Relaxed structures from a DFT study of Ir on Si's site in Si3N4 (P63/m)

They can include metastable forms and reference structures, such as a clean host or a free molecule. Learned potentials proposed many of the starting structures, and made any amorphous part.

A periodic cell (IrN96Si71, charge -1, net moment 2 μB), relaxed in DD-r2SCAN (24.8% exact exchange):
168
Lattice="0 -13.1054 0 11.3496 -6.5527 0 -3.7832 6.5527 11.5686" pbc="T T T"
N 4.863 -8.492 0.456
N 8.581 -15.246 0.738
Si 5.371 -14.653 0.721
Si 9.994 -14.253 0.731
N 5.264 -12.937 0.707
N 1.33 -11.186 0.718
N 8.883 -11.156 0.741
Si -0.216 -10.435 0.719
Si 7.322 -10.39 0.715
N 0.008 -8.735 0.715
N 7.603 -8.707 0.723
Si 1.623 -8.096 0.728
Si 9.18 -8.05 0.722
Si 6.252 -7.628 0.678
N 1.402 -6.366 0.715
N 8.996 -6.335 0.721
N 5.162 -4.595 0.714
Si 3.575 -3.915 0.72
N 1.016 -2.225 0.699
N 3.781 -2.203 0.723
Si 2.389 -1.192 0.71
Ir 4.251 -9.415 2.132
N 10.327 -17.469 2.169
Si 7.787 -15.759 2.178
N 6.193 -15.099 2.175
N 2.254 -13.415 2.163
N 9.956 -13.309 2.176
Si 5.147 -12.063 2.178
Si 2.098 -11.703 2.172
Si 9.746 -11.599 2.172
N 3.692 -11.264 2.213
N 6.379 -10.786 2.165
N 2.423 -8.558 2.16
N 10.015 -8.502 2.163
N 6.23 -6.729 2.169
Si 1.371 -5.434 2.167
Si 8.948 -5.393 2.168
Si 5.996 -5.034 2.169
N -0.013 -4.393 2.165
N 2.77 -4.41 2.167
N 7.578 -4.355 2.172
Si 0.219 -2.69 2.159
N 8.583 -15.25 3.621
Si 5.375 -14.658 3.631
Si 9.996 -14.254 3.62
N 5.281 -12.944 3.644
N 1.322 -11.19 3.621
N 8.88 -11.158 3.601
Si -0.218 -10.434 3.62
Si 7.317 -10.387 3.623
N 0.012 -8.735 3.623
N 7.605 -8.707 3.604
Si 1.63 -8.098 3.6
Si 9.18 -8.05 3.605
N 1.405 -6.368 3.617
N 8.998 -6.335 3.613
N 5.161 -4.593 3.623
Si 3.574 -3.915 3.615
N 1.016 -2.227 3.618
N 3.783 -2.204 3.617
Si 2.39 -1.193 3.616
Si 6.241 -7.643 3.654
N 4.884 -8.555 3.872
Si 2.211 -11.591 5.043
N 2.392 -0.212 5.039
Si 5.165 -11.954 5.064
N 3.796 -10.913 5.071
N 6.549 -10.923 5.068
Si 4.004 -9.18 5.115
N 2.397 -8.541 5.088
N -1.407 -6.757 5.065
N 6.277 -6.695 5.112
Si 1.364 -5.422 5.057
Si 8.943 -5.395 5.062
Si -1.614 -5.046 5.054
Si 6.006 -5.011 5.078
N -0.022 -4.389 5.053
N 2.764 -4.402 5.063
N 7.586 -4.342 5.06
Si 0.201 -2.687 5.053
Si 7.79 -2.646 5.067
N -1.362 -1.961 5.055
N 6.196 -1.991 5.079
N -1.025 2.187 5.068
N 8.578 -15.252 6.515
N 5.195 -12.901 6.511
N 1.37 -11.147 6.495
N 8.924 -11.145 6.508
Si -0.206 -10.443 6.506
Si 7.351 -10.431 6.511
N -0.008 -8.735 6.523
N 7.563 -8.728 6.503
Si 1.577 -8.07 6.514
Si 9.145 -8.059 6.494
Si -1.372 -7.695 6.514
Si 6.191 -7.683 6.519
N 1.393 -6.351 6.514
N 8.986 -6.341 6.504
N 5.153 -4.579 6.518
Si 3.57 -3.894 6.506
N 1.014 -2.171 6.478
N 3.779 -2.185 6.503
Si 5.364 -1.515 6.513
Si 2.407 -1.148 6.49
N 4.79 -8.688 6.58
N -0.003 -4.363 7.945
Si 0.204 -2.651 7.919
N -1.381 -1.966 7.933
N 2.392 -0.196 7.924
Si -2.407 1.151 7.95
Si 2.203 1.518 7.941
Si 5.161 -11.95 7.954
N 3.786 -10.913 7.968
N 6.555 -10.935 7.955
Si 3.986 -9.2 7.989
N 2.4 -8.516 7.968
N -1.402 -6.751 7.96
N 6.176 -6.743 7.972
Si 1.369 -5.402 7.955
Si -1.587 -5.034 7.956
Si 5.984 -5.034 7.963
N 2.767 -4.389 7.952
N 7.569 -4.362 7.951
Si 7.775 -2.656 7.951
N 6.196 -1.961 7.958
N -1.012 2.167 7.953
N 1.009 -2.135 9.327
Si 7.359 -10.441 9.401
N -0.008 -8.736 9.409
N 4.791 -8.693 9.424
N 7.556 -8.734 9.387
Si 1.576 -8.064 9.407
Si -1.377 -7.698 9.404
Si 6.191 -7.692 9.408
N 1.402 -6.344 9.405
N -2.413 -4.594 9.406
N 5.142 -4.588 9.406
Si 3.568 -3.88 9.395
N 3.784 -2.177 9.389
Si -2.21 -1.516 9.385
Si 5.366 -1.504 9.401
Si 2.413 -1.13 9.381
N -2.386 0.203 9.39
N 5.206 0.212 9.397
N 1.37 1.972 9.387
Si -0.212 2.66 9.399
N -2.769 4.383 9.397
Si 5.159 -11.946 10.842
N 6.545 -10.923 10.84
N 2.409 -8.538 10.843
N 2.764 -4.367 10.841
N 7.547 -4.387 10.842
Si 7.77 -2.686 10.83
Si 0.215 -2.613 10.791
N -1.395 -1.989 10.811
N 6.207 -1.96 10.839
N 2.511 -0.137 10.784
Si -2.418 1.132 10.845
Si 2.225 1.544 10.826
N -1.019 2.153 10.841
N 3.803 -10.891 10.855
Si 4.003 -9.193 10.863
N -1.395 -6.762 10.854
N 6.161 -6.754 10.857
Si 1.379 -5.396 10.852
Si -1.573 -5.033 10.86
Si 5.956 -5.045 10.858
N 0.013 -4.351 10.852

A periodic cell (IrN96Si71, charge +1), relaxed in r2SCAN:
168
Lattice="0 -13.173 0 11.4081 -6.5865 0 -3.8027 6.5865 11.6245" pbc="T T T"
N 8.622 -15.326 0.678
Si 5.376 -14.688 0.703
Si 10.035 -14.316 0.705
N 5.205 -12.966 0.719
N 1.366 -11.201 0.735
N 8.979 -11.196 0.719
Si -0.213 -10.488 0.719
Si 7.391 -10.499 0.724
N 0.001 -8.775 0.724
N 4.823 -8.764 0.726
N 7.602 -8.781 0.733
Si 1.594 -8.1 0.726
Si 9.192 -8.107 0.735
Si 6.223 -7.741 0.724
N 1.414 -6.376 0.726
N 9.014 -6.376 0.732
N 5.179 -4.614 0.729
Si 3.591 -3.909 0.726
N 1.016 -2.164 0.744
N 3.792 -2.194 0.719
Si 2.418 -1.148 0.735
Si 7.79 -15.816 2.101
N 6.203 -15.159 2.148
N 10.05 -13.348 2.148
N 10.378 -17.556 2.178
N 2.393 -13.378 2.191
Si 5.177 -12.025 2.176
Si 2.194 -11.658 2.188
Si 9.824 -11.63 2.168
N 3.789 -10.987 2.187
N 6.581 -11.004 2.176
Si 4.012 -9.274 2.17
N 2.434 -8.556 2.175
N 10.033 -8.579 2.177
N 6.209 -6.793 2.183
Si 1.383 -5.427 2.176
Si 8.995 -5.425 2.174
Si 6.015 -5.069 2.176
N 0.009 -4.381 2.183
N 2.782 -4.403 2.178
N 7.612 -4.374 2.211
Si 0.22 -2.67 2.191
N 8.64 -15.193 3.463
Si 5.412 -14.7 3.616
Si 10.098 -14.272 3.604
N 5.22 -12.978 3.63
N 1.333 -11.22 3.65
N 8.984 -11.206 3.629
Si -0.22 -10.459 3.615
Si 7.391 -10.517 3.63
N 0.029 -8.763 3.636
N 4.825 -8.787 3.621
N 7.607 -8.797 3.634
Si 9.205 -8.152 3.628
Si 1.624 -8.094 3.63
Si 6.22 -7.773 3.616
N 1.419 -6.375 3.631
N 9.08 -6.414 3.615
N 5.161 -4.635 3.628
Si 3.582 -3.904 3.628
N 1.027 -2.171 3.642
N 3.816 -2.195 3.637
Si 2.431 -1.153 3.639
Si 5.182 -12.032 5.085
Si 2.202 -11.66 5.088
N 3.795 -10.991 5.084
N 6.584 -11.01 5.085
Si 4.023 -9.278 5.079
N 2.451 -8.552 5.081
N -1.379 -6.781 5.085
N 6.159 -6.845 5.081
Si 9.059 -5.561 5.088
Si 1.385 -5.426 5.084
Si 5.899 -5.154 5.083
Si -1.587 -5.055 5.086
N 7.587 -4.631 5.087
N 0.006 -4.388 5.087
N 2.786 -4.404 5.085
Ir 8.026 -2.859 5.085
Si 0.224 -2.676 5.093
N -1.372 -1.991 5.09
N 6.253 -1.996 5.085
N 2.401 -0.207 5.091
N -1.164 2.325 5.087
N 5.22 -12.978 6.54
N 1.333 -11.22 6.526
N 8.984 -11.206 6.543
Si 7.391 -10.517 6.54
N 0.028 -8.763 6.53
N 4.825 -8.787 6.536
N 7.608 -8.797 6.539
Si 1.623 -8.093 6.532
Si 6.221 -7.773 6.546
N 1.419 -6.375 6.536
N 5.161 -4.635 6.539
Si 3.582 -3.904 6.542
N 1.027 -2.171 6.544
N 3.816 -2.195 6.536
Si 2.43 -1.154 6.542
Si -0.221 -10.459 6.558
Si 9.206 -8.152 6.554
Si -1.311 -7.685 6.565
N 9.081 -6.414 6.561
Si 5.412 -1.527 6.554
N 8.64 -15.194 6.707
Si 5.177 -12.024 7.993
N 3.788 -10.987 7.982
N 6.58 -11.004 7.994
Si 4.011 -9.274 7.983
N 2.433 -8.557 7.985
N -1.36 -6.761 8.021
N 6.212 -6.792 7.977
Si 1.383 -5.426 7.992
Si 6.016 -5.069 7.989
Si -1.584 -5.043 8.005
N 0.009 -4.381 7.991
N 2.782 -4.403 7.992
N 7.613 -4.374 7.961
Si 0.222 -2.671 7.998
N -1.373 -1.993 8.005
N 6.203 -1.985 8.022
N 2.392 -0.206 7.993
Si -2.412 1.16 8.001
Si 2.193 1.513 7.989
N -1.029 2.202 7.995
Si 7.79 -2.643 8.069
Si 7.391 -10.498 9.445
N -0.001 -8.775 9.44
N 4.824 -8.762 9.423
N 7.604 -8.781 9.442
Si 1.59 -8.099 9.433
Si 6.226 -7.74 9.435
N 1.413 -6.376 9.441
N 5.18 -4.613 9.436
Si 3.591 -3.91 9.446
N 1.017 -2.168 9.45
Si -2.211 -1.521 9.45
Si 2.416 -1.151 9.45
N -2.391 0.209 9.444
N 1.366 1.97 9.442
Si -1.375 -7.728 9.464
N -2.43 -4.609 9.453
N 3.791 -2.194 9.454
Si 5.375 -1.516 9.466
N 5.202 0.208 9.451
Si -0.212 2.685 9.453
N -2.787 4.434 9.492
Si 5.181 -12.013 10.9
N 3.799 -10.971 10.9
N 6.582 -10.993 10.898
Si 4.007 -9.253 10.866
N 2.42 -8.557 10.882
N -1.405 -6.781 10.913
N 6.203 -6.783 10.879
Si 1.379 -5.427 10.894
Si -1.593 -5.059 10.906
Si 6.014 -5.061 10.892
N -0.002 -4.385 10.899
N 2.784 -4.412 10.896
N 7.606 -4.383 10.895
Si 0.209 -2.67 10.898
Si 7.809 -2.665 10.929
N -1.376 -1.967 10.901
N 6.222 -1.968 10.911
N 2.392 -0.2 10.901
Si -2.421 1.16 10.9
Si 2.208 1.522 10.896
N -1.019 2.18 10.899

A periodic cell (IrN96Si71, net moment 1 μB), relaxed in r2SCAN:
168
Lattice="0 -13.173 0 11.4081 -6.5865 0 -3.8027 6.5865 11.6245" pbc="T T T"
N 4.849 -8.535 0.571
N 8.627 -15.331 0.732
Si 5.399 -14.74 0.717
Si 10.041 -14.327 0.732
N 5.288 -13.009 0.702
N 1.334 -11.247 0.718
N 8.926 -11.218 0.746
Si -0.224 -10.49 0.722
Si 7.366 -10.448 0.714
N 0.008 -8.783 0.723
N 7.634 -8.756 0.731
Si 1.624 -8.139 0.736
Si 9.227 -8.094 0.726
Si 6.29 -7.664 0.7
N 1.416 -6.404 0.727
N 9.035 -6.372 0.724
N 5.186 -4.615 0.719
Si 3.59 -3.936 0.725
N 1.018 -2.228 0.708
N 3.801 -2.216 0.725
Si 2.403 -1.201 0.711
N 10.384 -17.57 2.179
Si 7.829 -15.838 2.184
N 6.226 -15.17 2.182
N 2.281 -13.48 2.176
N 10.005 -13.38 2.184
Si 5.206 -12.155 2.181
Si 2.071 -11.778 2.177
Si 9.799 -11.661 2.182
N 3.717 -11.319 2.181
N 6.406 -10.848 2.18
Ir 4.256 -9.534 2.179
N 2.428 -8.647 2.179
N 10.059 -8.551 2.177
N 6.275 -6.751 2.178
Si 1.378 -5.459 2.179
Si 8.99 -5.424 2.179
Si 6.029 -5.046 2.179
N -0.013 -4.414 2.179
N 2.781 -4.431 2.179
N 7.619 -4.374 2.18
Si 0.218 -2.701 2.175
N 8.627 -15.331 3.636
Si 5.4 -14.74 3.648
Si 10.041 -14.327 3.637
N 1.334 -11.247 3.636
N 8.926 -11.219 3.619
Si -0.225 -10.49 3.637
Si 7.366 -10.448 3.646
N 0.008 -8.783 3.639
N 7.633 -8.756 3.623
Si 1.624 -8.139 3.622
Si 9.226 -8.094 3.628
N 1.415 -6.404 3.632
N 9.035 -6.372 3.632
N 5.186 -4.615 3.639
Si 3.589 -3.936 3.633
N 1.018 -2.228 3.642
N 3.801 -2.216 3.635
Si 2.404 -1.201 3.641
N 5.289 -13.009 3.66
Si 6.289 -7.664 3.656
N 4.848 -8.535 3.787
N 3.817 -10.949 5.049
Si 5.19 -12.009 5.089
Si 2.219 -11.648 5.073
N 6.575 -10.968 5.09
Si 4.012 -9.203 5.117
N 2.403 -8.579 5.109
N -1.415 -6.792 5.088
N 6.289 -6.74 5.127
Si 1.372 -5.449 5.081
Si 8.988 -5.425 5.089
Si -1.618 -5.074 5.081
Si 6.031 -5.037 5.101
N -0.02 -4.411 5.08
N 2.777 -4.424 5.088
N 7.621 -4.371 5.085
Si 0.203 -2.699 5.087
Si 7.829 -2.663 5.091
N -1.37 -1.973 5.084
N 6.23 -1.997 5.101
N 2.409 -0.207 5.069
N -1.028 2.191 5.091
N 8.623 -15.334 6.545
N 5.216 -12.962 6.536
N 1.38 -11.2 6.526
N 8.97 -11.203 6.539
Si -0.21 -10.496 6.538
Si 7.392 -10.484 6.545
N 7.607 -8.773 6.538
Si 1.579 -8.107 6.547
Si 9.198 -8.099 6.533
Si -1.382 -7.735 6.544
N 1.4 -6.382 6.545
N 9.027 -6.375 6.539
N 5.177 -4.605 6.549
Si 3.588 -3.912 6.537
N 1.02 -2.179 6.525
N 3.8 -2.194 6.534
Si 5.392 -1.52 6.542
Si 2.421 -1.152 6.528
N -0.009 -8.78 6.551
N 4.82 -8.727 6.574
Si 6.235 -7.72 6.552
Si 5.187 -12.01 7.991
N 3.806 -10.966 7.986
N 6.588 -10.99 7.993
Si 4.01 -9.245 8.008
N 2.419 -8.554 7.999
N -1.41 -6.785 7.997
N 6.206 -6.778 8.008
Si 1.377 -5.427 7.992
Si -1.594 -5.061 7.993
Si 6.014 -5.058 8.001
N -0.002 -4.383 7.996
N 2.78 -4.407 7.991
N 7.606 -4.384 7.993
Si 0.208 -2.664 7.977
Si 7.815 -2.669 7.991
N -1.381 -1.972 7.982
N 6.23 -1.966 7.993
N 2.403 -0.194 7.97
Si -2.42 1.157 7.992
Si 2.214 1.529 7.981
N -1.016 2.175 7.991
Si 7.396 -10.494 9.446
N 7.597 -8.779 9.437
Si 1.587 -8.106 9.448
Si -1.383 -7.739 9.447
N 1.408 -6.375 9.45
Si 3.588 -3.899 9.439
N 3.805 -2.187 9.438
N 1.019 -2.143 9.409
Si -2.222 -1.521 9.435
Si 5.397 -1.512 9.444
Si 2.433 -1.134 9.429
N -2.398 0.203 9.44
N 5.225 0.213 9.441
N 1.377 1.981 9.434
Si -0.213 2.673 9.445
N -2.783 4.407 9.444
N -0.005 -8.781 9.451
N 4.818 -8.744 9.454
Si 6.224 -7.733 9.451
N -2.425 -4.616 9.45
N 5.167 -4.613 9.453
Si 5.186 -12.011 10.893
N 3.819 -10.957 10.9
N 6.578 -10.982 10.892
Si 4.025 -9.248 10.903
N 2.426 -8.583 10.89
N -1.396 -6.794 10.906
N 6.192 -6.791 10.908
Si 1.386 -5.422 10.897
Si -1.584 -5.062 10.905
Si 5.988 -5.073 10.909
N 0.013 -4.362 10.934
N 2.772 -4.381 10.894
N 7.586 -4.411 10.902
Si 7.81 -2.699 10.885
Si 0.21 -2.616 10.866
N -1.4 -1.994 10.875
N 6.237 -1.972 10.893
N 2.487 -0.154 10.854
Si -2.429 1.137 10.902
Si 2.229 1.549 10.882
N -1.024 2.162 10.894

A periodic cell (IrN96Si71, charge -1, net moment 2 μB), relaxed in r2SCAN:
168
Lattice="0 -13.173 0 11.4081 -6.5865 0 -3.8027 6.5865 11.6245" pbc="T T T"
N 4.876 -8.506 0.459
N 8.624 -15.323 0.741
Si 5.397 -14.727 0.725
Si 10.043 -14.325 0.734
N 5.287 -13.002 0.712
N 1.338 -11.243 0.724
N 8.933 -11.214 0.743
Si -0.217 -10.489 0.723
Si 7.364 -10.446 0.718
N 0.005 -8.78 0.717
N 7.641 -8.753 0.727
Si 1.626 -8.136 0.728
Si 9.227 -8.092 0.726
Si 6.287 -7.664 0.684
N 1.409 -6.398 0.718
N 9.042 -6.369 0.725
N 5.188 -4.62 0.717
Si 3.594 -3.936 0.724
N 1.021 -2.235 0.703
N 3.801 -2.215 0.726
Si 2.402 -1.197 0.714
Ir 4.266 -9.462 2.121
N 10.381 -17.56 2.179
Si 7.827 -15.84 2.188
N 6.225 -15.175 2.185
N 2.268 -13.482 2.173
N 10.006 -13.377 2.186
Si 5.177 -12.123 2.192
Si 2.109 -11.762 2.185
Si 9.798 -11.659 2.183
N 3.712 -11.32 2.246
N 6.423 -10.852 2.174
N 2.429 -8.603 2.167
N 10.067 -8.546 2.173
N 6.265 -6.762 2.182
Si 1.379 -5.462 2.177
Si 8.994 -5.421 2.179
Si 6.028 -5.059 2.18
N -0.011 -4.415 2.175
N 2.785 -4.433 2.178
N 7.618 -4.377 2.183
Si 0.221 -2.703 2.17
N 8.627 -15.327 3.638
Si 5.403 -14.733 3.649
Si 10.046 -14.327 3.637
N 1.327 -11.248 3.64
N 8.928 -11.215 3.619
Si -0.22 -10.488 3.638
Si 7.358 -10.442 3.641
N 0.012 -8.78 3.641
N 7.644 -8.753 3.621
Si 1.638 -8.14 3.618
Si 9.227 -8.092 3.623
N 1.413 -6.401 3.634
N 9.046 -6.368 3.631
N 5.187 -4.617 3.64
Si 3.593 -3.936 3.633
N 1.022 -2.236 3.636
N 3.803 -2.216 3.635
Si 2.403 -1.199 3.633
N 5.312 -13.011 3.663
Si 6.271 -7.688 3.668
N 4.909 -8.608 3.883
Si 5.192 -12.016 5.09
Si 2.222 -11.652 5.068
N 3.815 -10.972 5.099
N 6.584 -10.981 5.092
Si 4.025 -9.231 5.135
N 2.41 -8.586 5.111
N -1.415 -6.791 5.09
N 6.305 -6.732 5.133
Si 1.372 -5.45 5.081
Si 8.989 -5.423 5.086
Si -1.621 -5.072 5.079
Si 6.036 -5.04 5.101
N -0.021 -4.412 5.079
N 2.778 -4.425 5.087
N 7.624 -4.367 5.085
Si 0.203 -2.7 5.078
Si 7.83 -2.661 5.092
N -1.368 -1.971 5.079
N 6.229 -2.003 5.105
N 2.403 -0.214 5.064
N -1.031 2.198 5.093
N 8.623 -15.331 6.546
N 5.223 -12.969 6.543
N 1.376 -11.206 6.527
N 8.97 -11.202 6.54
Si -0.208 -10.497 6.537
Si 7.389 -10.485 6.542
N 7.602 -8.773 6.533
Si 1.586 -8.111 6.545
Si 9.192 -8.101 6.525
Si -1.379 -7.735 6.546
Si 6.222 -7.725 6.548
N 1.402 -6.384 6.545
N 9.033 -6.375 6.535
N 5.178 -4.604 6.548
Si 3.588 -3.914 6.537
N 1.02 -2.182 6.511
N 3.799 -2.197 6.534
Si 5.392 -1.523 6.545
Si 2.419 -1.154 6.522
N -0.007 -8.78 6.554
N 4.813 -8.734 6.609
Si 5.188 -12.012 7.993
N 3.805 -10.97 8.007
N 6.588 -10.992 7.993
Si 4.007 -9.248 8.027
N 2.413 -8.56 8.007
N -1.41 -6.786 7.998
N 6.206 -6.778 8.009
Si 1.377 -5.43 7.994
Si -1.595 -5.06 7.995
Si 6.014 -5.06 8
N -0.003 -4.385 7.985
N 2.782 -4.412 7.99
N 7.607 -4.385 7.989
Si 0.205 -2.665 7.96
Si 7.815 -2.67 7.99
N -1.388 -1.976 7.971
N 6.229 -1.971 7.997
N 2.404 -0.197 7.963
Si -2.419 1.157 7.988
Si 2.214 1.525 7.979
N -1.017 2.178 7.991
Si 7.396 -10.495 9.447
N 7.593 -8.779 9.431
Si -1.384 -7.738 9.449
Si 3.586 -3.9 9.44
N 3.804 -2.188 9.435
N 1.013 -2.145 9.376
Si -2.223 -1.524 9.428
Si 5.394 -1.512 9.446
Si 2.426 -1.136 9.427
N -2.397 0.204 9.434
N 5.234 0.213 9.443
N 1.376 1.982 9.433
Si -0.212 2.674 9.444
N -2.783 4.407 9.442
N -0.008 -8.78 9.454
N 4.815 -8.737 9.469
Si 1.584 -8.105 9.453
Si 6.222 -7.732 9.452
N 1.41 -6.376 9.452
N -2.427 -4.618 9.452
N 5.168 -4.612 9.451
Si 0.211 -2.623 10.849
N 2.53 -0.136 10.836
Si 5.185 -12.008 10.895
N 6.579 -10.981 10.893
N 3.823 -10.946 10.907
Si 4.023 -9.24 10.915
N 2.421 -8.58 10.896
N -1.402 -6.795 10.906
N 6.192 -6.788 10.908
Si 1.385 -5.422 10.905
Si -1.582 -5.059 10.914
Si 5.988 -5.071 10.909
N 0.013 -4.371 10.908
N 2.777 -4.388 10.894
N 7.587 -4.409 10.893
Si 7.81 -2.698 10.883
N -1.407 -2 10.862
N 6.239 -1.969 10.892
Si -2.429 1.139 10.897
Si 2.237 1.552 10.878
N -1.023 2.163 10.893
